Relaxed structures from a DFT study of these cases:
- tetrakis(dimethylamido)hafnium adsorbed on a full inhibitor layer of benzotriazole (bound by benzotriazole + OH* → C6H4N3* + H2O; 2.1 per nm²) on amorphous SiO2 with 4.1 OH per nm²
- the reaction O-H* + Hf(NMe2)4 → O-Hf(NMe2)3* + HNMe2 (Hf(NMe2)4 = tetrakis(dimethylamido)hafnium) at a full inhibitor layer of benzotriazole (bound by benzotriazole + OH* → C6H4N3* + H2O; 2.1 per nm²) on amorphous SiO2 with 4.1 OH per nm²
- the reaction [C6H4N3]* + Hf(NMe2)4 → NMe2* + [C6H4N3]Hf(NMe2)3 (Hf(NMe2)4 = tetrakis(dimethylamido)hafnium) at a full inhibitor layer of benzotriazole (bound by benzotriazole + OH* → C6H4N3* + H2O; 2.1 per nm²) on amorphous SiO2 with 4.1 OH per nm²
- tetrakis(dimethylamido)hafnium adsorbed on a full inhibitor layer of benzotriazole (bound by benzotriazole + OH* → C6H4N3* + H2O; 2.1 per nm²), less one molecule per cell, on amorphous SiO2 with 4.1 OH per nm²
- the reaction [C6H4N3]* + Hf(NMe2)4 → NMe2* + [C6H4N3]Hf(NMe2)3 (Hf(NMe2)4 = tetrakis(dimethylamido)hafnium) at a full inhibitor layer of benzotriazole (bound by benzotriazole + OH* → C6H4N3* + H2O; 2.1 per nm²), less one molecule per cell, on amorphous SiO2 with 4.1 OH per nm²
- the reaction O-H* + Hf(NMe2)4 → O-Hf(NMe2)3* + HNMe2 (Hf(NMe2)4 = tetrakis(dimethylamido)hafnium) at a full inhibitor layer of benzotriazole (bound by benzotriazole + OH* → C6H4N3* + H2O; 2.1 per nm²), less one molecule per cell, on amorphous SiO2 with 4.1 OH per nm²

They can include metastable forms and reference structures, such as a clean host or a free molecule. Learned potentials proposed many of the starting structures, and made any amorphous part.

A slab (C20H42HfN10O58Si29), relaxed in r2SCAN+rVV10 with the first 34 atoms held:
160
Lattice="12.0481 0 0 -0.1842 12.0409 0 0 0 30" pbc="T T F"
H 6.495 8.504 6
H 1.397 2.37 6.221
H 5.891 4.253 6.189
H 11.44 11.547 6.236
O 0.269 11.591 6.618
O 0.771 2.226 6.933
O 8.161 3.645 7.092
H 10.633 4.226 7.212
Si 6.606 3.958 7.436
Si 6.571 8.685 7.449
Si 0.771 0.764 7.654
O 7.192 10.182 7.744
H 2.94 4.14 7.884
Si 9.444 3.98 8.027
O 5.941 2.668 8.148
O 7.549 7.546 8.092
O 5.076 8.57 8.086
O 2.237 0.405 8.21
O 6.488 5.182 8.481
O 9.145 0.083 8.704
O 11.695 0.874 8.784
O 9.067 5.368 8.81
O 3.884 10.753 8.875
O 9.703 2.679 8.951
Si 7.654 6.183 8.968
Si 7.948 10.878 9.001
Si 3.326 0.06 9.346
Si 10.2 1.178 9.301
Si 4.285 9.267 9.312
O 8.806 9.659 9.647
O 2.968 8.441 9.835
O 6.863 11.426 10.101
O 5.329 9.28 10.562
O 2.308 11.819 10.685
Si 3.02 4.305 9.331
O 3.024 5.899 9.467
O 4.466 1.165 9.658
Si 5.36 2.512 9.661
O 4.387 3.748 9.988
O 1.81 3.614 10.16
O 7.3 6.459 10.514
Si 2.854 7.025 10.582
O 6.53 2.596 10.79
O 10.344 1.113 10.905
Si 9.201 9.466 11.21
O 1.411 6.795 11.288
O 11.721 3.315 11.525
O 10.682 10.016 11.475
O 4.136 7.036 11.589
Si 1.29 3.34 11.671
O 9.021 7.952 11.716
Si 7.111 11.472 11.712
O 9.02 3.182 11.761
Si 10.447 2.403 11.892
Si 4.984 8.396 11.922
Si 7.595 2.429 11.996
Si 7.685 7.062 11.955
Si 1.996 0.3 12.129
O 7.949 0.853 12.093
O 8.177 10.342 12.088
O 1.932 1.934 12.21
O 0.318 11.812 12.371
O 6.421 7.941 12.523
O 1.68 4.593 12.658
O 5.871 11.266 12.732
Si 1.159 6.145 12.761
Si 11.392 10.611 12.796
O 4.003 9.252 12.883
O 8.026 5.894 13.002
O 2.759 11.638 13.244
O 11.692 6.175 13.348
O 10.737 1.881 13.389
O 0.175 9.359 13.378
O 7.066 2.792 13.485
O 1.925 7.218 13.731
O 10.29 11.296 13.804
Si 3.357 10.297 13.943
Si 10.261 0.742 14.403
Si 1.117 8.496 14.378
Si 5.975 11.245 14.383
Si 8.56 5.751 14.533
Si 7.37 1.929 14.838
O 9.661 6.932 14.821
O 6.315 0.713 14.897
Si 11.239 6.544 14.898
O 2.249 9.541 14.865
O 4.538 10.749 14.936
O 8.821 1.19 14.965
H 7.121 9.384 15.047
O 7.181 10.351 14.956
O 8.988 4.36 15.08
N 7.059 6.28 15.443
O 0.091 7.807 15.435
H 10.899 4.576 15.738
N 6.179 5.312 15.707
N 11.376 0.763 15.793
N 6.659 7.501 15.754
H 6.687 3.805 15.887
O 11.528 5.306 15.9
O 6.968 2.843 16.134
C 5.109 5.945 16.23
C 5.422 7.327 16.283
N 11.69 11.669 16.289
N 11.59 1.871 16.505
H 3.62 4.404 16.564
H 4.821 1.535 16.715
C 3.868 5.452 16.656
C 4.516 8.248 16.835
H 8.66 4.282 16.903
H 4.743 9.303 16.885
H 3.427 2.534 17.154
C 2.98 6.371 17.16
H 8.916 11.531 17.167
C 3.311 7.746 17.264
H 6.606 10.798 17.349
C 0.409 0.02 17.435
H 1.991 6.047 17.464
C 0.239 1.426 17.569
C 4.246 1.921 17.558
H 8.745 6.401 17.744
H 2.571 8.426 17.668
N 8.542 4.294 17.939
H 9.618 0.968 17.991
C 8.94 0.111 18.057
H 3.767 1.069 18.062
H 10.228 3.048 18.105
H 7.094 5.845 18.096
N 7.559 0.544 18.153
H 10.599 4.767 18.19
C 6.471 11.453 18.218
H 5.431 11.781 18.246
C 8.15 5.672 18.304
H 0.976 10.231 18.327
Hf 7.096 2.484 18.372
C 0.856 11.301 18.436
N 5.083 2.679 18.477
C 9.879 4.002 18.495
C 0.696 2.105 18.714
H 0.583 3.177 18.814
H 9.057 11.562 18.935
H 6.661 10.85 19.119
H 3.462 3.797 19.222
H 8.327 5.828 19.366
C 4.307 3.194 19.584
H 9.819 3.951 19.581
C 1.266 11.977 19.558
C 1.275 1.339 19.696
H 3.891 2.383 20.199
H 4.913 3.826 20.232
N 7.579 2.682 20.359
H 1.738 11.434 20.368
H 6.922 4.68 20.526
H 1.616 1.815 20.607
H 8.253 0.718 20.663
C 7.407 3.901 21.118
C 8.173 1.662 21.201
H 9.182 1.948 21.54
H 8.366 4.307 21.482
H 6.779 3.734 22.006
H 7.57 1.489 22.105

A slab (C20H42HfN10O58Si29), relaxed in r2SCAN+rVV10 with the first 34 atoms held:
160
Lattice="12.0481 0 0 -0.1842 12.0409 0 0 0 30" pbc="T T F"
H 6.495 8.504 6
H 1.397 2.37 6.221
H 5.891 4.253 6.189
H 11.44 11.547 6.236
O 0.269 11.591 6.618
O 0.771 2.226 6.933
O 8.161 3.645 7.092
H 10.633 4.226 7.212
Si 6.606 3.958 7.436
Si 6.571 8.685 7.449
Si 0.771 0.764 7.654
O 7.192 10.182 7.744
H 2.94 4.14 7.884
Si 9.444 3.98 8.027
O 5.941 2.668 8.148
O 7.549 7.546 8.092
O 5.076 8.57 8.086
O 2.237 0.405 8.21
O 6.488 5.182 8.481
O 9.145 0.083 8.704
O 11.695 0.874 8.784
O 9.067 5.368 8.81
O 3.884 10.753 8.875
O 9.703 2.679 8.951
Si 7.654 6.183 8.968
Si 7.948 10.878 9.001
Si 3.326 0.06 9.346
Si 10.2 1.178 9.301
Si 4.285 9.267 9.312
O 8.806 9.659 9.647
O 2.968 8.441 9.835
O 6.863 11.426 10.101
O 5.329 9.28 10.562
O 2.308 11.819 10.685
Si 3.008 4.298 9.329
O 2.994 5.893 9.466
O 4.465 1.167 9.657
Si 5.354 2.518 9.66
O 4.379 3.753 9.985
O 1.801 3.587 10.146
O 7.309 6.453 10.521
Si 2.847 7.023 10.58
O 6.525 2.619 10.784
O 10.336 1.114 10.904
Si 9.207 9.49 11.217
O 1.409 6.794 11.302
O 11.72 3.312 11.529
O 10.681 10.029 11.528
O 4.14 7.027 11.574
Si 1.293 3.319 11.663
O 9.018 7.971 11.718
Si 7.098 11.475 11.714
O 9.008 3.187 11.773
Si 10.438 2.404 11.89
Si 7.674 7.098 11.945
Si 4.968 8.398 11.916
Si 7.576 2.436 12.001
Si 2.007 0.286 12.139
O 7.922 0.862 12.079
O 8.188 10.368 12.092
O 1.933 1.92 12.212
O 0.334 11.79 12.384
O 6.41 7.958 12.517
O 1.712 4.571 12.638
O 5.862 11.238 12.726
Si 1.187 6.116 12.767
O 3.966 9.237 12.862
Si 11.414 10.603 12.85
O 8.025 5.963 13.038
O 2.765 11.623 13.256
O 10.73 1.877 13.379
O 11.731 6.088 13.395
O 0.179 9.33 13.417
O 7.029 2.796 13.485
O 1.943 7.191 13.738
O 10.386 11.304 13.925
Si 3.357 10.275 13.951
Si 10.249 0.769 14.429
Si 1.139 8.464 14.403
Si 5.972 11.222 14.384
Si 8.545 5.862 14.55
Si 7.31 1.894 14.829
O 8.958 4.331 14.835
O 6.245 0.702 14.866
O 8.755 1.139 14.865
O 9.75 6.862 14.915
O 2.263 9.513 14.884
O 7.201 10.353 14.933
O 4.552 10.687 14.935
Si 11.332 6.457 14.954
H 3.834 1.877 15.101
H 7.128 9.394 15.098
H 4.689 3.378 15.48
O 0.134 7.755 15.465
N 7.162 6.313 15.583
H 9.352 4.118 15.691
H 11.561 4.298 15.762
N 6.73 7.558 15.784
N 11.23 1.096 15.871
C 3.972 2.654 15.87
H 3.004 3.179 15.966
O 11.632 5.246 15.972
H 6.874 3.775 16.077
N 6.39 5.35 16.096
O 7.083 2.787 16.16
N 11.327 2.355 16.343
C 5.595 7.397 16.5
N 11.576 0.13 16.714
C 5.381 6.007 16.698
H 3.243 0.328 16.821
H 4.847 9.405 16.865
C 4.699 8.348 17.02
N 4.399 2.082 17.129
C 4.275 5.528 17.424
H 6.775 10.56 17.53
H 8.874 11.799 17.518
C 3.386 1.135 17.56
C 11.792 2.184 17.595
H 9.003 3.483 17.592
H 4.126 4.467 17.592
H 2.411 1.627 17.69
H 8.636 5.227 17.727
C 3.616 7.863 17.709
C 11.94 0.787 17.828
C 3.409 6.474 17.911
H 2.893 8.562 18.113
H 5.329 11.3 18.246
C 8.664 0.374 18.34
N 7.225 0.473 18.283
H 9.127 1.363 18.273
Hf 6.156 2.199 18.258
C 8.598 4.253 18.256
C 6.416 11.212 18.339
H -0.051 4.187 18.413
H 3.649 0.68 18.518
H 2.538 6.154 18.471
C 0.047 3.125 18.596
N 7.273 3.913 18.707
C 0.317 0.294 19.073
H 9.303 4.341 19.098
H 6.776 5.908 19.225
H 0.233 11.271 19.246
H 6.626 10.698 19.291
H 8.828 11.956 19.281
H 3.485 3.112 19.571
C 6.823 4.897 19.668
C 0.456 2.62 19.806
C 0.582 1.225 20.044
H 5.827 4.655 20.041
N 5.212 2.033 20.079
C 3.976 2.677 20.446
H 7.499 4.963 20.536
H 0.694 3.302 20.613
H 6.748 0.9 20.947
H 3.266 1.963 20.898
H 0.902 0.897 21.025
C 5.827 1.412 21.232
H 4.126 3.481 21.188
H 5.157 0.671 21.699
H 6.078 2.149 22.012

A slab (C20H42HfN10O58Si29), relaxed in r2SCAN+rVV10 with the first 34 atoms held:
160
Lattice="12.0481 0 0 -0.1842 12.0409 0 0 0 30" pbc="T T F"
H 6.495 8.504 6
H 1.397 2.37 6.221
H 5.891 4.253 6.189
H 11.44 11.547 6.236
O 0.269 11.591 6.618
O 0.771 2.226 6.933
O 8.161 3.645 7.092
H 10.633 4.226 7.212
Si 6.606 3.958 7.436
Si 6.571 8.685 7.449
Si 0.771 0.764 7.654
O 7.192 10.182 7.744
H 2.94 4.14 7.884
Si 9.444 3.98 8.027
O 5.941 2.668 8.148
O 7.549 7.546 8.092
O 5.076 8.57 8.086
O 2.237 0.405 8.21
O 6.488 5.182 8.481
O 9.145 0.083 8.704
O 11.695 0.874 8.784
O 9.067 5.368 8.81
O 3.884 10.753 8.875
O 9.703 2.679 8.951
Si 7.654 6.183 8.968
Si 7.948 10.878 9.001
Si 3.326 0.06 9.346
Si 10.2 1.178 9.301
Si 4.285 9.267 9.312
O 8.806 9.659 9.647
O 2.968 8.441 9.835
O 6.863 11.426 10.101
O 5.329 9.28 10.562
O 2.308 11.819 10.685
Si 3.007 4.301 9.331
O 2.993 5.896 9.469
O 4.466 1.168 9.66
Si 5.356 2.52 9.66
O 4.378 3.753 9.984
O 1.803 3.595 10.157
O 7.305 6.45 10.522
Si 2.846 7.025 10.584
O 6.533 2.638 10.775
O 10.344 1.105 10.903
Si 9.204 9.488 11.217
O 1.41 6.797 11.309
O 11.729 3.295 11.546
O 10.686 10.015 11.514
O 4.14 7.03 11.577
Si 1.299 3.321 11.674
O 9.008 7.971 11.718
Si 7.105 11.486 11.712
O 9.033 3.192 11.762
Si 10.447 2.387 11.896
Si 7.665 7.096 11.948
Si 4.967 8.401 11.916
O 7.931 0.877 12.046
Si 7.593 2.453 11.984
Si 2.01 0.289 12.138
O 8.193 10.376 12.094
O 1.949 1.923 12.219
O 0.332 11.8 12.37
O 6.407 7.969 12.523
O 1.697 4.576 12.654
O 5.872 11.272 12.734
Si 1.174 6.123 12.775
Si 11.429 10.594 12.827
O 3.967 9.246 12.859
O 7.992 5.973 13.061
O 2.761 11.624 13.262
O 10.719 1.849 13.389
O 11.71 6.131 13.382
O 0.226 9.336 13.379
O 7.071 2.826 13.468
O 1.947 7.181 13.752
O 10.395 11.267 13.91
Si 3.365 10.279 13.954
Si 10.206 0.721 14.406
Si 1.152 8.469 14.394
Si 5.958 11.298 14.391
Si 8.436 6.031 14.608
O 8.691 1.056 14.772
Si 7.295 1.911 14.817
O 9.711 6.99 14.839
O 6.142 0.794 14.855
H 3.873 2.111 14.871
Si 11.273 6.527 14.927
O 2.279 9.51 14.891
O 4.562 10.694 14.932
O 7.232 10.536 14.983
H 4.639 3.673 15.218
H 7.234 9.589 15.234
O 8.789 4.636 15.275
O 0.119 7.795 15.449
N 7.033 6.728 15.491
C 3.938 2.928 15.604
H 8.118 3.952 15.599
H 2.939 3.393 15.652
N 6.001 5.902 15.686
H 11.168 4.445 15.816
N 11.12 1.034 15.903
O 11.559 5.322 15.959
N 6.89 7.961 15.979
O 7.244 2.85 16.105
N 11.234 2.292 16.354
C 5.105 6.652 16.357
C 5.669 7.942 16.554
N 11.495 0.069 16.737
H 3.377 0.568 16.706
H 3.393 5.35 16.692
N 4.355 2.436 16.901
C 3.829 6.327 16.854
H 7.538 5.017 17.236
C 4.985 8.934 17.277
C 3.431 1.43 17.389
H 5.41 9.918 17.42
H 8.698 1.217 17.479
H 2.415 1.839 17.49
C 3.173 7.314 17.547
C 11.741 2.132 17.59
H 7.93 11.606 17.682
C 11.9 0.739 17.832
H 9.217 3.499 17.789
C 3.746 8.597 17.761
Hf 6.094 2.756 17.901
H 2.181 7.117 17.937
C 8.222 0.537 18.187
N 7.492 4.645 18.181
H 3.173 9.336 18.308
H 3.732 1.065 18.375
H -0.062 4.147 18.366
C 8.861 4.213 18.529
H 9.549 5.065 18.548
N 6.942 1.061 18.641
C 0.035 3.087 18.566
H 6.012 6.004 18.83
H 3.304 3.839 18.917
H 7.682 6.618 18.947
H 8.913 0.396 19.032
C 0.352 0.267 19.057
C 7.041 5.737 19.062
H 0.291 11.247 19.237
H 5.988 11.213 19.216
H 8.852 3.74 19.512
C 6.353 0.178 19.625
N 5.171 3.277 19.688
C 0.501 2.602 19.762
C 3.85 3.837 19.861
H 5.404 0.577 19.983
C 0.66 1.211 20.005
H 7.084 5.399 20.095
H 3.882 4.872 20.242
H 7.017 0.05 20.494
H 0.773 3.297 20.547
H 3.264 3.252 20.589
H 6.85 2.795 20.863
H 1.044 0.896 20.968
C 5.839 3.198 20.969
H 5.911 4.178 21.469
H 5.295 2.539 21.667

A slab (C18H35HfN9O58Si29), relaxed in r2SCAN+rVV10 with the first 34 atoms held:
150
Lattice="12.0481 0 0 -0.1842 12.0409 0 0 0 30" pbc="T T F"
H 6.495 8.504 6
H 1.397 2.37 6.221
H 5.891 4.253 6.189
H 11.44 11.547 6.235
O 0.269 11.591 6.618
O 0.771 2.226 6.933
O 8.161 3.645 7.092
H 10.633 4.226 7.212
Si 6.606 3.958 7.436
Si 6.571 8.685 7.449
Si 0.771 0.764 7.654
O 7.192 10.182 7.744
H 2.94 4.14 7.884
Si 9.444 3.98 8.027
O 5.941 2.668 8.148
O 7.549 7.546 8.092
O 5.076 8.57 8.086
O 2.237 0.405 8.21
O 6.488 5.182 8.481
O 9.145 0.083 8.704
O 11.695 0.874 8.784
O 9.067 5.368 8.81
O 3.884 10.753 8.875
O 9.703 2.679 8.951
Si 7.654 6.183 8.968
Si 7.948 10.878 9.001
Si 3.326 0.06 9.346
Si 10.2 1.178 9.301
Si 4.285 9.267 9.312
O 8.806 9.659 9.647
O 2.968 8.441 9.835
O 6.863 11.426 10.101
O 5.329 9.28 10.562
O 2.308 11.819 10.685
Si 3.006 4.302 9.33
O 2.998 5.897 9.467
O 4.467 1.167 9.66
Si 5.354 2.52 9.659
O 4.376 3.752 9.984
O 1.801 3.597 10.155
O 7.303 6.453 10.52
Si 2.847 7.025 10.583
O 6.53 2.638 10.778
O 10.342 1.103 10.903
Si 9.204 9.486 11.217
O 1.409 6.796 11.3
O 11.727 3.292 11.543
O 10.684 10.02 11.512
O 4.138 7.031 11.579
Si 1.297 3.322 11.672
O 9.009 7.97 11.716
Si 7.106 11.483 11.714
O 9.031 3.192 11.758
Si 10.444 2.386 11.894
Si 7.668 7.092 11.948
Si 4.97 8.399 11.918
O 7.931 0.875 12.043
Si 7.594 2.451 11.98
Si 2.01 0.291 12.137
O 8.193 10.374 12.096
O 1.95 1.925 12.217
O 0.332 11.804 12.366
O 6.41 7.968 12.522
O 1.688 4.579 12.652
Si 1.165 6.126 12.766
Si 11.436 10.592 12.822
O 5.881 11.274 12.75
O 3.975 9.25 12.862
O 7.998 5.963 13.05
O 2.76 11.626 13.262
O 10.711 1.845 13.386
O 11.7 6.146 13.364
O 0.237 9.332 13.359
O 7.079 2.81 13.473
O 1.944 7.178 13.745
O 10.414 11.259 13.92
Si 3.361 10.278 13.954
Si 10.223 0.714 14.41
Si 1.151 8.466 14.386
Si 5.953 11.285 14.407
Si 8.434 6.014 14.603
O 8.699 1.019 14.775
Si 7.317 1.888 14.804
O 9.7 6.989 14.831
O 6.149 0.784 14.885
Si 11.261 6.534 14.913
O 2.273 9.509 14.887
O 4.55 10.697 14.943
O 7.212 10.507 15.015
O 8.835 4.604 15.216
H 7.205 9.565 15.278
O 0.109 7.801 15.436
N 5.952 5.89 15.536
N 7.02 6.682 15.469
H 8.176 3.99 15.632
H 11.125 4.466 15.806
N 11.143 1.058 15.896
O 11.563 5.324 15.932
O 7.272 2.808 16.111
N 6.908 7.877 16.059
H 3.67 1.795 16.223
C 5.054 6.617 16.23
N 11.206 2.321 16.339
H 3.246 5.404 16.304
C 3.728 6.327 16.602
C 5.661 7.855 16.575
N 11.627 0.12 16.706
H 4.341 3.335 16.777
C 3.911 2.382 17.12
C 3.072 7.28 17.341
C 4.976 8.814 17.341
H 7.434 0.006 17.429
C 11.791 2.2 17.544
H 3.99 11.783 17.494
H 2.973 2.62 17.642
H 2.044 7.106 17.636
H 5.439 9.757 17.602
C 3.693 8.502 17.715
C 0.003 0.821 17.776
H 8.938 11.973 17.938
N 4.852 1.68 17.981
Hf 6.644 2.579 18.023
H 7.79 5.979 18.209
C 8.097 0.087 18.303
H 11.944 4.23 18.303
H 8.604 4.41 18.272
H 3.121 9.218 18.292
C 4.377 0.373 18.373
C 0.079 3.18 18.496
C 7.872 5.05 18.791
H 3.444 0.443 18.947
N 6.59 4.376 18.924
C 0.588 0.386 18.978
N 7.942 1.372 18.968
H 5.455 6.154 19.047
H 7.663 11.291 18.971
H 4.937 11.914 18.997
H 0.592 11.376 19.158
H 4.631 4.682 19.588
C 5.593 5.198 19.57
C 0.648 2.732 19.663
H 9.888 1.409 19.792
H 8.309 5.299 19.768
C 0.895 1.354 19.903
C 8.837 1.527 20.092
H 0.919 3.446 20.432
H 8.718 2.516 20.538
H 5.877 5.428 20.607
H 1.345 1.067 20.845
H 8.633 0.777 20.87

A slab (C20H42HfN10O58Si29), relaxed in r2SCAN+rVV10 with the first 34 atoms held:
160
Lattice="12.0481 0 0 -0.1842 12.0409 0 0 0 30" pbc="T T F"
H 6.495 8.504 6
H 1.397 2.37 6.221
H 5.891 4.253 6.189
H 11.44 11.547 6.236
O 0.269 11.591 6.618
O 0.771 2.226 6.933
O 8.161 3.645 7.092
H 10.633 4.226 7.212
Si 6.606 3.958 7.436
Si 6.571 8.685 7.449
Si 0.771 0.764 7.654
O 7.192 10.182 7.744
H 2.94 4.14 7.884
Si 9.444 3.98 8.027
O 5.941 2.668 8.148
O 7.549 7.546 8.092
O 5.076 8.57 8.086
O 2.237 0.405 8.21
O 6.488 5.182 8.481
O 9.145 0.083 8.704
O 11.695 0.874 8.784
O 9.067 5.368 8.81
O 3.884 10.753 8.875
O 9.703 2.679 8.951
Si 7.654 6.183 8.968
Si 7.948 10.878 9.001
Si 3.326 0.06 9.346
Si 10.2 1.178 9.301
Si 4.285 9.267 9.312
O 8.806 9.659 9.647
O 2.968 8.441 9.835
O 6.863 11.426 10.101
O 5.329 9.28 10.562
O 2.308 11.819 10.685
Si 3.005 4.294 9.333
O 3.008 5.891 9.468
O 4.472 1.163 9.661
Si 5.366 2.515 9.671
O 4.373 3.74 9.989
O 1.789 3.609 10.165
O 7.277 6.467 10.509
Si 2.857 7.023 10.577
O 6.524 2.632 10.815
O 10.323 1.085 10.903
Si 9.209 9.469 11.21
O 1.419 6.8 11.299
O 10.705 9.967 11.473
O 11.709 3.258 11.565
O 4.14 7.033 11.583
Si 1.274 3.313 11.675
O 8.997 7.953 11.719
Si 7.106 11.461 11.714
O 9.026 3.146 11.83
Si 7.637 7.104 11.936
Si 4.958 8.412 11.917
Si 10.44 2.326 11.951
Si 7.576 2.427 12.041
Si 2.002 0.295 12.13
O 7.902 0.851 12.082
O 8.209 10.364 12.088
O 1.956 1.929 12.222
O 0.326 11.8 12.321
O 6.398 7.99 12.521
O 1.669 4.574 12.661
O 5.876 11.207 12.738
Si 1.169 6.13 12.756
Si 11.439 10.578 12.775
O 3.944 9.252 12.852
O 7.91 5.939 13.019
O 11.699 6.183 13.336
O 0.297 9.337 13.297
O 2.741 11.635 13.272
O 10.76 1.766 13.417
O 7.048 2.77 13.538
O 1.951 7.157 13.764
Si 3.355 10.289 13.949
O 10.416 11.207 13.866
Si 1.165 8.475 14.355
Si 5.988 11.204 14.392
Si 10.312 0.65 14.519
Si 8.514 5.867 14.498
O 8.78 1.043 14.829
O 9.022 4.386 14.849
O 9.657 6.981 14.755
O 6.274 0.675 14.898
Si 7.381 1.858 14.879
Si 11.234 6.589 14.865
O 2.28 9.505 14.897
O 4.547 10.695 14.938
H 4.309 2.086 14.983
H 2.597 3.888 14.984
O 7.173 10.294 14.972
H 7.065 9.329 15.056
H 0.516 11.544 15.333
H 9.856 4.378 15.362
O 0.084 7.846 15.4
N 7.18 6.271 15.621
N 6.611 7.472 15.713
C 3.748 2.304 15.882
C 2.801 3.302 15.872
O 11.306 5.328 15.854
N 11.17 0.738 15.969
C 0.372 0.052 16.215
O 7.217 2.657 16.254
H 7.075 3.631 16.268
H 0.054 5.053 16.426
N 6.638 5.32 16.38
H 1.17 0.759 16.474
C 5.614 7.293 16.605
H 9.812 2.082 16.848
H 4.618 9.219 16.782
H 4.793 0.784 16.979
C 4.021 1.54 17.042
C 5.636 5.936 17.026
H 0.094 11.37 17.039
C 10.743 1.565 17.077
C 2.106 3.512 17.068
C 4.653 8.189 17.109
H 11.502 2.321 17.319
N 1.11 4.386 17.369
H 9.172 4.47 17.813
H 10.567 0.957 17.976
C 4.714 5.433 17.959
C 3.75 7.677 18.009
C 3.338 1.734 18.223
C 2.359 2.735 18.223
H 4.741 4.394 18.264
C 3.782 6.321 18.433
H 2.979 8.324 18.41
N 0.775 4.159 18.612
H 8.319 2.376 18.744
C 9.455 4.767 18.832
H 10.306 5.451 18.753
H 3.543 1.142 19.107
H 3.035 5.983 19.142
N 1.499 3.175 19.178
H 8.611 5.331 19.256
H 0.267 0.707 19.618
C 8.657 2.693 19.739
N 9.78 3.608 19.652
H 7.801 3.173 20.234
H 8.935 1.809 20.315
Hf 11.643 3.494 20.397
C 12.021 0.494 20.649
H 11 11.822 20.613
H 0.635 12.028 21.135
N 11.658 1.711 21.348
H 9.884 5.855 21.713
N 11.735 4.893 21.835
H 1.616 4.127 22.197
H 11.216 6.897 22.249
C 10.797 5.884 22.309
H 1.458 5.863 22.491
C 0.935 4.901 22.575
C 11.337 1.458 22.737
H 10.476 0.781 22.832
H 11.087 2.389 23.249
H 0.131 0.989 23.268
H 10.525 5.706 23.359
H 0.774 4.697 23.643

A slab (C8H20N4O58Si29), relaxed in r2SCAN+rVV10 with the first 34 atoms held:
119
Lattice="12.0481 0 0 -0.1842 12.0409 0 0 0 30" pbc="T T F"
H 6.495 8.504 6
H 1.397 2.37 6.221
H 5.891 4.253 6.189
H 11.44 11.547 6.235
O 0.269 11.591 6.618
O 0.771 2.226 6.933
O 8.161 3.645 7.092
H 10.633 4.226 7.212
Si 6.606 3.958 7.436
Si 6.571 8.685 7.449
Si 0.771 0.764 7.654
O 7.192 10.182 7.744
H 2.94 4.14 7.884
Si 9.444 3.98 8.027
O 5.941 2.668 8.148
O 7.549 7.546 8.092
O 5.076 8.57 8.086
O 2.237 0.405 8.21
O 6.488 5.182 8.481
O 9.145 0.083 8.704
O 11.695 0.874 8.784
O 9.067 5.368 8.81
O 3.884 10.753 8.875
O 9.703 2.679 8.951
Si 7.654 6.183 8.968
Si 7.948 10.878 9.001
Si 3.326 0.06 9.346
Si 10.2 1.178 9.301
Si 4.285 9.267 9.312
O 8.806 9.659 9.647
O 2.968 8.441 9.835
O 6.863 11.426 10.101
O 5.329 9.28 10.562
O 2.308 11.819 10.685
Si 3.001 4.294 9.333
O 2.996 5.891 9.472
O 4.47 1.164 9.659
Si 5.363 2.516 9.669
O 4.37 3.742 9.987
O 1.784 3.61 10.163
O 7.296 6.463 10.516
Si 2.853 7.025 10.579
O 6.523 2.634 10.807
O 10.329 1.088 10.903
Si 9.21 9.484 11.211
O 1.415 6.807 11.308
O 10.7 9.997 11.478
O 11.708 3.266 11.572
O 4.14 7.031 11.581
Si 1.274 3.316 11.675
O 9.012 7.967 11.723
Si 7.103 11.47 11.716
O 9.023 3.157 11.809
Si 10.434 2.336 11.945
Si 7.66 7.106 11.939
Si 4.965 8.406 11.916
Si 7.576 2.434 12.032
Si 2.007 0.298 12.131
O 7.907 0.858 12.075
O 8.201 10.367 12.09
O 1.952 1.931 12.218
O 0.335 11.801 12.347
O 6.404 7.971 12.522
O 1.67 4.577 12.661
O 5.873 11.223 12.738
Si 1.179 6.131 12.764
Si 11.427 10.594 12.791
O 3.952 9.246 12.852
O 7.982 5.959 13.03
O 0.257 9.33 13.316
O 2.761 11.642 13.259
O 10.732 1.781 13.417
O 11.715 6.164 13.383
O 7.055 2.789 13.524
O 1.954 7.171 13.764
Si 3.369 10.298 13.938
O 10.405 11.224 13.883
Si 1.169 8.492 14.353
Si 5.979 11.244 14.397
Si 10.282 0.669 14.527
Si 8.532 5.868 14.528
O 8.749 1.046 14.841
O 9.027 4.375 14.842
O 6.224 0.721 14.884
Si 7.352 1.876 14.874
Si 11.274 6.593 14.906
O 9.693 6.94 14.871
O 2.275 9.533 14.879
O 4.554 10.692 14.935
O 7.188 10.364 14.977
H 7.104 9.403 15.098
H 0.494 11.575 15.342
O 0.119 7.85 15.427
H 9.746 4.278 15.481
N 7.148 6.284 15.583
N 6.67 7.516 15.76
O 11.424 5.34 15.943
N 11.16 0.789 15.967
H 1.215 1.09 15.988
C 0.466 0.292 16.096
N 6.396 5.3 16.075
O 7.224 2.708 16.233
H 6.947 3.649 16.176
H 0.254 5.09 16.238
C 5.518 7.321 16.438
C 5.344 5.924 16.627
H 4.699 9.303 16.801
H 9.771 2.061 16.9
C 4.576 8.238 16.936
C 10.811 1.748 16.996
H 11.454 2.642 16.959
H 0.427 11.868 17.078
C 4.225 5.399 17.296
H 4.111 4.332 17.439
C 3.483 7.71 17.576
C 3.307 6.311 17.754
H 10.934 1.299 17.988
H 2.723 8.379 17.962
H 2.429 5.966 18.286
